Relaxed structures: Re3Ta on amorphous HfSiO4

The learned potential PET-MAD made the oxide and the electrode by melting and quenching. DFT then relaxed the atoms toward forces of 0.1 eV/Å.

A periodic stack of oxide and electrode (Hf19O76Re59Si19Ta19), relaxed in r2SCAN:
192
Lattice="10.5 0 0 0 10.5 0 0 0 27.0946" pbc="T T T"
O 2.124 9.416 0.324
Si 10.178 1.942 0.401
O 7.152 7.637 0.407
Hf 9.147 8.822 0.504
O 5.028 9.28 1.007
O 9.707 7.086 1.119
O 3.678 6.704 1.192
O 5.68 5.018 1.287
Hf 5.733 1.016 1.467
Si 6.41 8.587 1.495
O 7.366 9.931 1.505
O 3.133 4.01 1.583
O 3.549 1.054 1.758
Si 4.102 5.29 1.797
Hf 1.563 0.092 1.894
O 8.575 4.83 1.896
O 10.258 1.784 2.005
O 10.12 9.767 1.969
Si 9.584 6.023 2.316
O 7.505 1.839 2.507
Hf 6.973 3.857 2.5
O 5.258 2.601 2.761
O 6.462 7.795 2.902
Hf 3.325 2.598 2.976
O 0.504 5.581 2.95
O 2.272 9.145 3.012
Hf 8.901 0.575 3.295
O 4.069 5.317 3.453
O 8.945 6.853 3.622
O 1.754 1.237 3.719
Si 7.691 7.857 4.015
O 8.163 9.363 4.072
O 6.798 4.723 4.192
Si 2.311 8.62 4.513
O 3.599 7.63 4.718
Hf 0.478 5.931 4.901
Si 3.763 6.037 4.87
O 0.968 7.856 4.932
O 9.647 4.339 5.022
O 9.249 1.086 5.108
O 3.487 2.179 5.117
Si 2.214 1.089 5.332
O 7.08 7.151 5.336
O 2.397 5.398 5.542
Si 6.586 5.623 5.512
O 2.614 9.947 5.5
O 4.994 5.629 5.841
O 1.045 1.557 6.332
Si 9.132 4.531 6.522
O 7.51 4.906 6.67
O 9.974 5.934 6.824
Hf 9.642 1.216 7.123
Ta 4.306 2.157 7.092
O 9.451 3.287 7.503
Ta 3.441 9.729 7.651
Ta 2.771 5.318 7.878
Re 5.94 10.125 7.9
Re 6.49 2.1 8.332
Re 2.187 1.415 8.371
Ta 0.244 6.553 8.633
Re 6.444 4.598 8.688
Re 6.573 7.675 8.782
Re 0.021 9.301 9.08
Re 4.05 3.618 9.193
Re 2.541 7.681 9.153
Re 1.058 3.668 9.316
Ta 7.769 10.384 9.604
Ta 8.846 3.274 9.722
Re 4.681 6.285 9.664
Ta 4.622 1.081 9.905
Re 8.708 7.683 9.994
Re 0.055 1.069 10.065
Re 4.946 9.04 10.12
Re 2.27 10 10.282
Re 7.355 5.412 10.789
Ta 2.156 5.423 10.861
Re 9.955 5.498 10.949
Re 2.57 2.22 11.105
Ta 6.5 2.936 11.266
Re 0.785 7.943 11.506
Re 8.69 1.506 11.827
Re 3.452 7.704 11.803
Re 9.034 9.44 11.83
Re 4.619 4.959 11.876
Re 6.308 0.077 11.967
Ta 6.233 7.573 11.97
Ta 0.451 3.201 12.085
Re 0.861 0.135 12.446
Re 3.536 10.433 12.454
Re 8.696 6.848 12.787
Re 4.59 2.226 12.941
Re 8.654 3.97 12.9
Re 2.691 4.146 13.401
Re 0.793 6.192 13.418
Ta 6.396 4.602 13.948
Re 5.138 9.07 13.934
Re 4.217 6.406 13.992
Re 7.682 9.396 13.981
Re 9.816 1.537 14.068
Re 2.092 1.769 14.144
Re 10.154 8.671 14.065
Re 6.649 1.479 14.259
Ta 2.415 8.508 14.305
Re 0.37 3.859 14.901
Re 6.645 7.093 14.927
Re 9.136 6.049 15.102
Re 4.035 0.449 15.248
Re 4.344 3.248 15.452
Re 8.392 3.161 15.482
Re 0.97 10.441 15.483
Re 2.256 5.629 15.569
Re 8.642 0.449 15.99
Re 0.749 7.455 16.315
Re 6.277 9.569 16.315
Re 4.23 8.065 16.436
Re 8.772 8.343 16.394
Re 4.667 5.555 16.617
Re 6.929 4.565 16.768
Re 6.093 1.795 16.875
Re 0.162 2.133 16.863
Re 2.769 1.644 17.087
Ta 10.341 5.029 17.24
Re 2.339 9.313 17.306
Ta 6.803 7.065 17.542
Re 2.377 4.077 17.601
Re 10.36 10.146 17.787
Re 8.403 2.256 18.062
Ta 4.542 0.072 18.151
Ta 2.433 6.595 18.261
Ta 4.911 3.576 18.428
Ta 7.833 10.283 18.467
O 6.374 6.623 19.535
O 7.118 9.305 20.227
O 4.4 0.025 20.282
O 5.481 4.043 20.533
O 2.573 6.626 20.55
Si 6.794 7.735 20.605
Hf 4.561 5.999 20.701
O 8.074 3.251 21.094
Si 3.25 0.551 21.319
O 9.845 9.153 21.292
O 1.803 10.437 21.271
O 8.022 7.134 21.434
O 5.375 7.883 21.377
Si 6.498 3.181 21.511
O 0.026 6.601 21.505
O 6.249 1.557 21.592
O 3.271 2.118 21.698
O 1.55 4.471 21.665
Si 1.539 6.062 21.712
Hf 5.972 10.155 21.737
Si 9.452 7.726 21.842
O 0.245 2.002 22.334
Hf 0.248 10.427 22.528
O 4.333 5.643 22.6
O 4.078 10.346 22.706
Hf 8.818 2.419 22.771
Hf 1.929 2.986 22.876
O 6.592 3.509 23.127
O 6.865 9.203 23.249
O 1.874 6.537 23.25
O 9.277 7.966 23.517
O 1.163 9.115 23.886
Si 3.777 0.465 24.221
O 2.274 1.128 24.151
O 9.7 3.592 24.164
Si 7.812 8.399 24.241
O 2.597 4.077 24.388
Hf 3.604 5.727 24.43
O 4.895 1.538 24.533
O 10.198 0.558 24.631
O 7.805 1.636 24.596
Hf 0.624 7.276 24.769
O 7.377 7.017 24.876
Hf 6.177 2.92 25.081
Si 8.742 0.546 25.312
O 5.17 4.638 25.408
O 3.543 9.82 25.35
O 10.047 5.777 25.517
O 8.115 9.512 25.467
Si 9.393 4.305 25.571
Hf 1.428 10.244 25.607
O 2.333 7.015 25.725
O 4.868 7.109 25.72
O 7.745 4.373 25.866
O 0.007 8.733 26.154
Hf 6.457 6.017 26.288
O 9.977 3.376 26.807
O 9.014 0.879 26.9
Hf 3.603 8.135 26.928
O 6.061 2.039 27.028
O 1.077 1.205 27.064

A periodic stack of oxide and electrode (Hf19O76Re59Si19Ta19), relaxed in r2SCAN:
192
Lattice="10.5 0 0 0 10.5 0 0 0 26.8352" pbc="T T T"
Hf 0.079 4.1 0.162
O 2.044 3.798 0.425
O 4.424 4.968 0.519
O 9.372 0.54 0.583
O 5.86 0.432 0.678
O 2.47 7.2 0.73
Hf 2.042 9.318 0.748
O 4.157 2.242 1.072
Si 3.472 3.774 1.106
O 8.385 8.405 1.137
Hf 6.695 9.183 1.241
Hf 9.525 6.813 1.6
O 6.804 3.389 1.704
O 10.439 2.613 1.78
O 5.182 7.85 1.843
Si 10.195 1.04 1.867
O 1.039 0.16 2.078
O 7.771 5.92 2.054
Hf 5.85 1.792 2.243
O 10.336 4.986 2.165
O 3.373 3.985 2.709
Si 7.264 4.574 2.75
O 3.097 9.4 2.708
O 7.163 0.035 2.806
O 0.141 7.899 2.839
Si 4.213 8.264 3.1
O 9.503 0.951 3.355
O 5.904 4.896 3.596
Hf 10.279 3.651 3.681
O 8.344 3.895 3.731
O 3.483 7.096 3.946
Si 8.29 0.045 4.037
Hf 1.949 0.225 3.968
O 1.78 2.281 4.05
Si 2.654 3.702 4.107
O 5.571 1.833 4.151
O 5.207 8.991 4.165
O 8.768 9.03 4.293
O 1.449 4.744 4.357
Si 10.254 8.316 4.362
O 0.782 9.494 4.855
Si 5.327 4.619 5.052
O 3.452 0.194 5.202
O 3.876 3.845 5.175
O 10.238 7.023 5.294
O 7.942 0.808 5.406
Si 4.559 9.603 5.527
Si 3.689 6.866 5.561
O 5.08 6.067 5.746
O 10.135 3.823 5.812
O 6.345 3.8 6.001
Hf 6.277 1.682 6.159
Hf 0.612 5.582 6.337
O 2.519 6.176 6.32
O 3.85 8.338 6.318
O 5.721 10.165 6.43
Re 9.546 3.614 7.768
Ta 7.125 4.053 7.92
Ta 8.447 0.973 8.09
Ta 4.292 4.343 8.33
Ta 6.337 9.621 8.378
Re 9.361 6.006 8.594
Ta 3.337 8.339 8.579
Re 6.512 6.455 8.864
Re 5.677 2.137 9.117
Re 1.757 4.492 9.154
Re 1.138 6.984 9.324
Re 8.472 8.409 9.294
Re 3.058 1.835 9.415
Ta 0.394 2.147 9.452
Re 1.841 10.043 9.83
Re 3.917 6.355 9.98
Re 4.534 10.286 10.09
Re 8.123 2.568 10.204
Re 9.734 10.45 10.166
Re 7.176 0.256 10.66
Re 5.848 7.982 10.726
Ta 9.958 4.647 10.761
Ta 6.311 4.741 10.831
Re 3.813 3.735 10.891
Re 8.188 6.7 11.12
Re 0.039 8.115 11.166
Re 1.432 2.876 11.718
Re 1.859 5.54 11.669
Ta 2.979 8.364 11.723
Re 5.643 2.079 11.894
Re 3.285 1.034 11.971
Re 9.533 1.916 12.175
Re 0.888 0.024 12.289
Re 4.394 5.997 12.509
Ta 8.388 9.161 12.482
Re 5.453 9.709 12.598
Re 8.109 4.044 12.695
Re 9.726 6.366 13.145
Ta 6.729 6.855 13.447
Re 7.311 1.221 13.523
Re 3.574 3.585 13.469
Re 0.627 8.441 13.77
Ta 0.266 4.098 13.901
Re 2.19 6.423 13.962
Re 6.127 3.673 14.216
Re 2.687 9.764 14.314
Re 1.961 1.825 14.357
Ta 9.786 0.343 14.466
Ta 4.679 1.004 14.477
Re 4.525 8.109 14.458
Re 6.769 9.559 14.97
Re 8.288 5.414 15.121
Re 4.519 5.457 15.124
Re 8.512 2.735 15.298
Ta 8.802 8.142 15.399
Re 2.123 4.46 15.839
Re 0.423 6.689 15.91
Re 0.828 9.482 16.227
Re 0.418 2.124 16.296
Re 4.248 2.92 16.322
Re 6.46 1.472 16.372
Re 2.902 7.244 16.513
Re 6.226 6.994 16.56
Re 2.893 0.728 16.826
Re 6.591 4.325 16.756
Re 4.637 9.449 16.785
Re 9.901 4.424 16.934
Re 9.063 0.348 17.015
Re 4.136 5.207 17.629
Re 8.587 6.546 17.579
Ta 7.184 9.185 17.71
Re 2.016 3.222 17.936
Ta 8.286 2.575 18.006
Re 10.137 8.355 18.122
Re 0.878 0.657 18.295
Ta 1.202 5.845 18.333
Re 2.337 8.792 18.436
Ta 4.628 7.585 18.635
O 0.777 8.865 20.011
O 1.093 0.901 20.344
O 0.589 5.882 20.372
O 5.933 2.631 20.768
O 0.572 3.283 20.833
O 8.628 4.414 20.88
Hf 2.069 7.433 20.893
Si 10.221 4.661 21.093
O 3.141 2.339 21.156
Si 0.849 10.076 21.338
Si 4.683 1.957 21.546
Si 1.544 2.187 21.547
O 4.74 0.348 21.739
O 3.909 7.672 21.839
Hf 6.91 4.038 21.895
O 2.184 9.287 21.908
O 9.926 9.569 21.922
O 5.683 5.491 21.955
O 1.073 0.913 22.573
O 10.39 4.959 22.685
O 2.45 5.575 22.655
Hf 4.082 9.479 22.935
O 5.033 2.671 23.008
O 1.657 3.06 23.169
Hf 4.325 6.221 23.195
Si 1.303 4.659 23.408
O 7.692 9.928 23.511
Hf 9.507 8.911 23.68
O 7.393 4.119 23.817
O 0.557 7.686 23.88
O 5.497 7.95 23.856
O 8.202 7.409 24.224
O 2.909 10.318 24.263
Si 4.643 3.107 24.515
O 4.637 4.704 24.523
O 5.388 0.269 24.563
Hf 1.583 1.294 24.574
O 10.204 0.017 24.823
Si 6.954 10.483 24.781
Si 6.782 7.712 24.861
O 3.346 2.303 25.049
O 1.132 4.929 24.988
O 3.291 6.949 25.03
O 7.88 1.132 25.467
Hf 1.255 6.985 25.546
O 10.488 2.283 25.72
O 5.739 2.745 25.661
Hf 6.929 4.396 25.673
O 6.877 9.107 25.837
Si 9.445 1.034 25.859
O 6.31 6.524 25.903
Hf 4.207 0.692 26.233
O 2.174 0.584 26.55
O 8.597 4.028 26.502
O 0.618 8.644 26.505
O 10.3 6.135 26.735
O 3.974 9.201 26.746
Hf 4.217 6.899 26.808

A periodic stack of oxide and electrode (Hf19O76Re59Si19Ta19), relaxed in r2SCAN:
192
Lattice="10.5 0 0 0 10.5 0 0 0 26.8218" pbc="T T T"
Hf 7.812 3.211 0.207
O 2.767 5.53 0.639
O 7.694 9.722 0.644
Hf 0.501 2.097 0.81
Hf 10.038 6.492 0.843
Si 1.833 9.226 0.85
O 0.919 7.942 1.076
O 6.563 4.234 1.337
O 9.062 2.363 1.493
Si 4.752 8.855 1.453
O 0.996 0.006 1.618
O 2.28 2.472 1.614
O 4.964 7.266 1.596
O 3.21 9.201 1.737
O 8.605 7.345 1.752
Hf 3.724 5.949 2.232
O 0.005 5.292 2.387
O 5.736 9.595 2.5
O 4.309 3.893 2.554
Hf 7.882 8.961 2.58
Si 5.958 4.08 2.778
Si 3.177 2.692 2.928
O 9.692 9.405 3.208
Si 0.432 10.383 3.224
O 4.056 1.445 3.409
O 5.84 5.529 3.543
O 10.427 1.39 3.554
O 2.651 6.763 3.62
O 6.677 2.98 3.69
O 7.496 0.39 3.859
Si 10.008 5.438 3.912
Hf 8.54 2.01 3.964
O 2.252 3.399 4.022
O 8.395 5.426 3.995
Hf 5.395 0.27 4.248
O 7.153 7.812 4.176
O 1.596 9.924 4.235
Si 7.063 6.256 4.463
O 0.184 6.761 4.599
O 4.131 9.358 4.748
O 10.471 4.128 4.81
Si 1.766 6.763 4.963
Si 1.516 3.906 5.379
Si 2.671 9.529 5.387
O 4.379 3.377 5.67
O 8.169 2.556 5.834
O 2.064 5.401 5.792
O 6.728 5.662 5.957
O 2.191 8.017 5.95
Hf 6.244 3.62 6.069
O 5.425 0.97 6.156
O 2.717 0.117 6.589
O 1.74 2.906 6.607
Hf 3.589 2.057 6.938
Re 7.224 8.451 7.751
Ta 8.402 2.556 7.903
Ta 5.944 0.216 8.052
Ta 7.194 5.78 8.174
Ta 2.712 7.448 8.283
Ta 9.69 7.469 8.628
Re 6.019 3.416 8.733
Re 3.28 10.044 8.666
Re 9.905 4.551 8.821
Ta 8.736 10.307 8.766
Re 5.223 7.868 9.146
Re 1.582 3.343 9.268
Re 0.768 9.427 9.342
Ta 3.958 4.998 9.562
Re 4.15 1.988 9.719
Re 9.989 1.775 10.023
Ta 1.351 5.91 10.341
Re 7.978 3.808 10.377
Ta 6.963 1.277 10.515
Re 7.458 8.742 10.486
Re 6.204 5.984 10.657
Re 8.848 6.259 10.692
Re 2.929 8.213 10.742
Re 4.878 10.005 10.706
Ta 2.01 0.502 11.042
Re 0.051 8.244 11.353
Re 2.601 3.189 11.522
Re 10.344 3.981 11.508
Re 5.55 3.695 11.643
Re 9.309 10.434 11.727
Re 3.741 5.676 12.186
Re 5.163 7.812 12.217
Re 4.638 1.473 12.403
Re 8.505 2.28 12.475
Re 7.623 7.404 12.797
Re 7.821 4.782 12.855
Re 10.113 6.179 13.026
Ta 6.83 10.125 13.027
Re 3.557 9.778 13.112
Re 2.069 7.484 13.168
Re 0.494 2.133 13.282
Re 0.951 10.143 13.328
Re 1.544 4.667 13.409
Re 4.01 3.615 13.914
Re 5.783 5.619 14.125
Re 9.672 8.553 14.079
Re 6.504 2.78 14.174
Re 2.742 1.402 14.452
Re 8.762 0.669 14.676
Ta 9.502 3.746 14.864
Re 4.68 8.286 14.851
Re 3.351 5.999 15.087
Re 8.425 6.333 15.229
Ta 5.195 0.497 15.312
Re 0.8 6.441 15.441
Re 7.352 8.715 15.367
Ta 1.963 9.023 15.59
Re 1.714 3.645 15.8
Re 0.441 1.093 15.968
Re 7.211 2.257 16.532
Ta 4.687 3.556 16.527
Re 5.623 6.504 16.618
Re 9.848 8.403 16.637
Re 7.576 4.658 16.94
Re 2.957 1.327 17.016
Ta 8.223 10.436 17.196
Re 9.654 2.713 17.297
Re 10.23 5.272 17.311
Re 3.43 8.028 17.403
Re 5.792 9.034 17.41
Re 3.147 5.406 17.558
Re 5.361 1.026 17.845
Re 1.177 10.088 17.837
Ta 7.839 7.282 18.009
Ta 1.532 3.38 18.438
Ta 1.06 7.308 18.38
Re 5.651 4.934 18.538
Re 3.815 9.883 18.913
O 0.645 8.767 19.722
O 7.553 7.307 20.039
O 1.225 4.055 20.411
Si 0.777 5.697 20.385
O 6.464 4.7 20.538
O 8.8 9.523 20.732
Si 7.506 8.632 21.025
O 9.754 5.676 21.072
Si 10.369 9.257 21.066
O 2.886 9.99 21.08
Si 4.482 9.233 21.208
O 6.244 9.595 21.324
O 0.432 0.232 21.388
O 4.396 7.618 21.449
O 5.527 1.747 21.628
O 2.32 2.052 21.701
Hf 7.926 5.698 21.667
O 1.813 6.035 21.809
Si 1.931 0.526 21.904
Hf 5.749 3.597 22.126
O 3.886 4.372 22.174
O 0.021 8.234 22.321
Hf 1.952 3.869 22.439
O 7.664 7.744 22.386
O 8.006 3.562 22.487
Hf 3.97 6.394 22.894
O 4.459 9.764 22.872
O 5.96 5.68 23.034
Hf 5.981 0.618 23.174
O 7.926 0.995 23.265
O 10.275 2.092 23.431
O 0.355 4.787 23.447
Si 8.648 2.391 23.469
Hf 0.898 6.914 23.508
O 1.815 0.314 23.583
O 2.527 7.975 23.684
O 8.362 5.912 23.826
O 5.771 2.67 24.035
Hf 6.818 7.273 24.183
O 2.041 2.824 24.331
O 2.669 5.444 24.273
Si 1.024 1.545 24.366
O 4.819 7.484 24.485
Hf 3.734 9.24 24.745
O 6.741 9.454 24.671
O 4.588 0.717 24.924
O 8.53 3.037 25.024
Hf 9.581 4.877 24.951
Si 5.138 2.162 25.473
O 0.117 6.558 25.483
O 0.579 1.177 25.878
Hf 2.503 4.321 25.877
O 4.099 3.21 26.091
O 7.263 7.503 26.091
O 2.329 9.461 26.168
Si 6.841 9.073 26.278
O 6.362 1.963 26.502
O 0.642 3.774 26.513
O 5.193 9.203 26.718
O 8.772 5.008 26.811

A periodic stack of oxide and electrode (Hf19O76Re59Si19Ta19), relaxed in r2SCAN:
192
Lattice="10.5 0 0 0 10.5 0 0 0 26.6648" pbc="T T T"
O 9.374 1.911 0.107
Si 0.424 1.784 0.53
O 6.647 2.295 0.5
Hf 4.817 1.519 0.621
O 3.485 10.132 0.598
O 0.809 0.222 0.693
O 9.795 6.728 0.661
Si 8.148 2.547 0.975
O 8.451 4.117 1.022
O 1.837 4.591 1.011
O 7.002 7.399 1.167
Hf 1.099 6.365 1.617
O 9.456 9.17 1.56
O 1.637 8.595 1.808
O 4.218 4.796 1.937
Si 0.384 9.744 1.912
O 5.852 0.33 2.043
Hf 8.506 5.795 2.013
O 4.363 8.175 2.023
Si 3.207 9.265 1.971
O 3.53 2.029 2.069
O 0.63 2.414 2.052
O 8.295 1.685 2.445
Hf 2.474 3.491 2.597
O 10.284 5.621 2.928
Si 6.926 0.935 3.069
O 2.522 6.241 3.099
Hf 5.995 8.167 3.178
O 3.098 10.102 3.344
O 0.414 10.446 3.345
O 7.459 4.745 3.437
Si 3.994 5.569 3.396
O 7.984 7.354 3.482
O 7.412 9.998 3.774
O 5.232 6.473 3.851
Hf 10.353 1.779 4.054
O 6.478 1.921 4.241
O 3.637 4.212 4.252
O 1.351 3.282 4.398
O 5.11 9.142 4.641
O 9.378 3.445 4.764
Si 8.078 4.428 4.839
Si 8.875 7.392 4.819
O 10.372 7.92 4.758
Si 3.808 10.042 4.825
O 9.247 0.393 5.282
O 4.082 1.09 5.328
O 8.896 5.842 5.423
Si 7.825 10.129 5.374
O 1.128 1.117 5.608
Hf 0.536 4.967 5.603
Hf 2.721 2.571 5.84
O 8.015 8.497 5.754
O 2.712 9.365 5.842
Hf 0.643 9.541 5.764
O 7.188 3.841 6.058
O 2.11 6.095 6.118
Hf 5.877 2.188 6.165
O 6.693 0.231 6.325
O 4.352 3.491 6.71
Ta 3.236 5.08 7.42
Re 8.699 3.346 7.603
Ta 0.913 1.465 7.764
Re 8.014 8.365 7.923
Re 2.845 9.06 7.997
Re 0.69 4.02 8.132
Ta 1.038 6.802 8.144
Re 0.005 9.304 8.416
Re 5.722 9.731 8.421
Re 6.683 6.352 8.601
Re 4.085 7.033 8.887
Re 4.098 1.162 9.065
Ta 6.817 1.978 9.065
Re 8.413 4.625 9.524
Re 8.144 10.057 9.717
Re 1.787 0.22 9.803
Ta 9.552 1.846 9.772
Re 9.154 7.34 9.921
Re 1.848 2.764 10.222
Re 2.803 5.207 10.223
Re 1.671 7.921 10.343
Re 6.337 8.067 10.322
Re 3.972 9.373 10.337
Re 0.271 5.372 10.581
Re 5.773 5.434 10.751
Ta 4.466 3.003 10.856
Re 6.053 0.502 11.012
Re 10.239 9.687 11.074
Re 7.14 3.24 11.424
Re 9.741 3.494 11.829
Re 4.125 7.146 11.78
Re 3.435 0.929 12.075
Re 0.678 1.281 12.091
Re 8.246 5.897 12.094
Re 7.923 8.901 12.152
Re 8.362 1.005 12.437
Re 10.328 7.433 12.355
Re 2.051 6.143 12.634
Re 5.235 9.351 12.733
Re 2.188 3.492 12.85
Ta 2.057 9.224 12.791
Re 4.729 4.44 13.017
Re 6.128 6.783 13.364
Ta 5.849 1.794 13.508
Re 9.928 9.939 14.015
Re 9.983 2.388 14.145
Ta 7.572 4.156 14.064
Ta 10.286 5.042 14.153
Re 8.502 7.377 14.304
Re 1.814 1.069 14.394
Re 3.638 7.795 14.484
Re 7.096 9.638 14.469
Re 4.021 10.345 14.736
Re 2.669 5.248 14.898
Ta 0.734 7.393 14.971
Re 3.866 2.818 15.062
Re 8.001 1.334 15.352
Re 5.257 5.529 15.419
Re 1.333 3.142 15.715
Re 1.754 9.46 16.066
Re 6.365 8.019 16.312
Re 5.596 0.852 16.363
Re 10.398 1.042 16.441
Re 6.556 3.401 16.394
Re 9.319 9.011 16.361
Ta 8.556 6.121 16.53
Re 9.173 3.527 16.57
Re 0.712 5.269 16.888
Re 3.101 6.928 16.861
Re 2.812 1.303 17.129
Re 3.409 4.208 17.278
Ta 4.284 9.244 17.336
Ta 7.471 10.178 17.613
Ta 5.364 6.137 17.847
Ta 0.541 7.61 17.834
Ta 4.867 2.479 18.259
Ta 0.967 10.309 18.338
Ta 1.501 2.896 18.576
O 0.4 8.553 19.676
O 7.067 0.664 20.295
O 5.281 2.589 20.282
O 8.469 9.04 20.451
O 1.827 2.676 20.7
Si 9.976 8.823 20.958
Si 6.544 1.974 21.123
O 5.871 8.922 21.126
Si 7.244 9.794 21.188
O 0.681 5.3 21.255
O 7.681 3.023 21.522
O 3.142 0.239 21.637
Hf 3.742 2.079 21.634
O 1.967 7.767 21.757
O 0.174 9.955 21.874
O 3.383 4.446 22.037
Si 0.878 6.652 22.048
O 9.906 7.454 21.966
Hf 1.382 3.741 22.266
O 4.592 6.84 22.348
O 5.649 1.582 22.46
Si 5.617 8.091 22.518
Hf 1.954 9.591 22.624
O 7.667 10.179 22.68
O 7.057 7.438 22.822
Si 4.348 5.357 22.97
O 5.707 4.603 23.327
Hf 7.47 3.718 23.363
O 0.406 2.448 23.482
O 2.825 2.527 23.485
O 8.869 5.046 23.638
O 1.092 6.139 23.638
O 5.114 9.205 23.608
Hf 8.683 6.979 23.762
Hf 6.755 0.405 24.32
O 2.559 8.261 24.279
O 2.02 0.232 24.361
Si 1.615 1.83 24.398
O 3.508 5.662 24.401
O 7.566 2.168 24.468
Si 2.243 6.722 24.676
O 9.831 8.169 24.857
O 4.992 0.617 25.384
Hf 3.919 9.454 25.354
O 7.52 7.042 25.453
O 7.634 9.875 25.711
O 1.359 2.274 25.944
O 5.048 8.038 26.033
O 4.03 3.083 26.246
O 2.158 6.583 26.263
O 5.604 5.53 26.42
Si 6.202 6.99 26.431
Hf 8.779 8.451 26.491
Hf 3.739 4.888 26.632

A periodic stack of oxide and electrode (Hf19O76Re59Si19Ta19), relaxed in r2SCAN:
192
Lattice="10.5 0 0 0 10.5 0 0 0 28.1114" pbc="T T T"
O 9.975 7.205 0.044
O 3.721 0.026 0.241
O 5.388 2.095 0.235
Hf 8.199 5.627 0.169
O 1.272 9.407 0.352
O 9.745 2.311 0.469
O 6.794 4.288 0.597
O 4.071 7.874 0.644
Si 5.567 3.409 1.153
O 4.049 4.158 1.273
O 9.191 10.042 1.405
Hf 0.665 6.231 1.663
O 7.279 6.862 1.655
Hf 7.538 8.829 1.845
O 2.773 6.109 1.947
O 9.419 5.33 2.045
Si 1.493 9.441 1.963
Hf 9.662 1.373 2.141
O 5.709 9.402 2.09
Si 4.35 8.494 2.166
O 1.38 4.1 2.429
Si 2.941 4.581 2.504
O 0.547 8.203 2.462
O 2.985 9.295 2.523
O 0.923 0.32 2.636
O 5.853 3.083 2.696
O 7.871 1.421 2.954
O 4.629 7.362 3.266
O 8.475 8.089 3.544
Si 7.07 2.63 3.682
Hf 7.699 6.017 3.651
O 8.062 3.932 3.842
O 0.865 6.196 3.762
O 10.392 2.281 3.86
O 3.551 4.317 3.964
Hf 10.42 4.387 4.077
Hf 10.257 7.772 4.465
Hf 1.245 0.954 4.657
O 3.104 1.464 4.701
O 9.251 5.956 4.893
O 6.348 2.175 5.042
O 6.385 6.299 5.008
O 1.069 9.338 4.984
O 4.329 9.264 5.198
Hf 4.69 7.26 5.256
O 1.336 4.081 5.429
Si 2.89 4.56 5.494
O 3.172 6.115 5.782
Hf 4.577 1.936 5.854
O 9.712 8.56 6.325
O 0.56 0.701 6.472
O 3.749 3.602 6.5
Si 0.722 9.574 6.717
Si 4.052 9.519 6.77
O 2.447 9.365 7.15
O 4.572 0.496 7.188
O 4.759 8.136 7.319
Ta 9.47 8.341 8.355
Ta 1.721 8.493 8.995
Re 4.403 7.722 9.324
Re 6.565 1.178 9.701
Ta 3.602 3.269 9.745
Re 10.478 6.499 9.85
Re 5.731 5.687 10.045
Re 7.503 7.518 10.116
Re 8.484 10.15 10.099
Ta 9.17 2.44 10.32
Re 2.804 6.014 10.304
Re 8.512 5.048 10.417
Re 0.592 10.45 10.384
Re 5.804 9.489 10.603
Re 6.474 3.369 10.846
Re 3.274 9.881 10.878
Ta 0.847 4.269 10.961
Re 9.972 8.376 11.33
Re 1.766 1.917 11.352
Re 4.408 1.662 11.606
Re 1.921 8.003 11.701
Re 4.172 4.469 11.844
Ta 4.669 7.314 12.106
Re 6.978 0.995 12.264
Re 6.889 5.724 12.424
Ta 7.602 8.488 12.549
Ta 9.602 0.513 12.608
Re 8.597 3.442 12.614
Re 9.624 5.871 12.88
Re 5.14 9.879 13.173
Ta 2.224 0.12 13.361
Ta 1.908 5.551 13.443
Re 5.998 3.202 13.476
Ta 0.605 2.874 13.694
Re 3.362 2.76 13.807
Re 10.414 8.594 13.864
Re 2.952 7.936 14.019
Re 4.481 5.354 14.345
Re 5.784 7.568 14.614
Re 7.689 9.951 14.737
Re 8.355 2.112 14.805
Re 8.415 7.169 14.847
Re 7.168 4.877 14.94
Re 10.357 0.459 15.133
Re 5.74 1.227 15.069
Re 9.857 4.607 15.246
Re 4.225 9.667 15.545
Re 0.704 6.787 15.574
Re 2.57 1.384 15.767
Re 2.186 4.238 15.862
Re 1.697 9.175 15.895
Re 4.893 3.592 16.122
Ta 3.413 6.837 16.494
Re 0.078 2.523 16.686
Re 9.145 9.045 16.72
Re 6.231 8.713 16.908
Re 7.773 3.562 17.024
Re 7.754 0.785 17.064
Re 6.231 6.07 17.118
Re 8.935 6.139 17.225
Re 4.967 1.137 17.618
Re 0.824 0.132 17.683
Re 2.853 2.711 17.975
Ta 0.549 4.745 18.006
Ta 0.61 7.732 18.108
Ta 3.548 9.332 18.153
Re 3.808 5.041 18.275
Re 5.779 3.366 18.531
Re 9.11 2.268 18.866
Re 7.983 7.743 18.872
Ta 6.534 10.034 19.079
Re 9.36 10.25 19.213
Ta 8.145 4.724 19.372
Re 2.713 7.13 19.398
Ta 5.313 7.187 19.402
Re 1.044 1.991 19.571
Re 1.5 9.671 19.887
Ta 3.308 0.875 20.16
Hf 2.319 4.317 20.627
O 8.634 7.297 20.722
O 10.159 9.51 21.184
O 5.421 6.689 21.272
O 7.658 4.571 21.446
Si 9.274 8.267 21.827
O 1.323 5.49 21.902
Hf 10.409 0.996 22.1
O 3.512 3.605 22.122
O 3.67 0.974 22.368
O 8.904 2.233 22.506
Si 8.505 3.766 22.602
Hf 6.167 5.622 22.649
O 8.174 9.162 22.665
Si 2.83 2.341 22.835
O 10.166 7.363 22.825
O 1.241 2.261 22.887
Si 0.294 5.88 23.062
O 9.633 4.746 23.15
O 7.123 7 23.57
O 5.643 9.288 23.595
O 7.264 3.896 23.734
Si 7.113 8.604 23.745
O 0.291 10.319 23.768
O 6.2 1.538 24.014
Hf 4.673 0.39 24.112
O 4.901 5.454 24.165
O 3.264 2.239 24.47
O 0.868 5.911 24.586
Si 6.825 2.764 24.846
Si 0.724 9.929 25.239
O 7.639 8.895 25.27
O 2.359 9.897 25.474
Si 4.761 4.817 25.609
O 8.096 2.386 25.749
O 0.969 2.971 25.711
O 5.652 3.454 25.726
Si 2.552 2.962 25.779
O 3.152 4.471 25.861
O 0.159 8.458 25.897
O 4.737 0.498 26.15
O 10.384 0.34 26.404
Hf 0.634 6.455 26.416
O 5.372 8.42 26.496
Si 6.959 8.212 26.582
Hf 9.784 2.756 26.673
O 2.529 7.304 26.714
O 7.475 6.702 26.812
O 9.548 4.748 26.975
O 5.021 5.643 26.962
Hf 3.58 9.094 26.976
O 3.044 2.251 27.136
Si 4.273 1.274 27.52
Hf 9.88 9.301 27.68
O 7.72 9.008 27.838
O 1.468 5.436 28.003
Hf 3.435 6.048 28.042
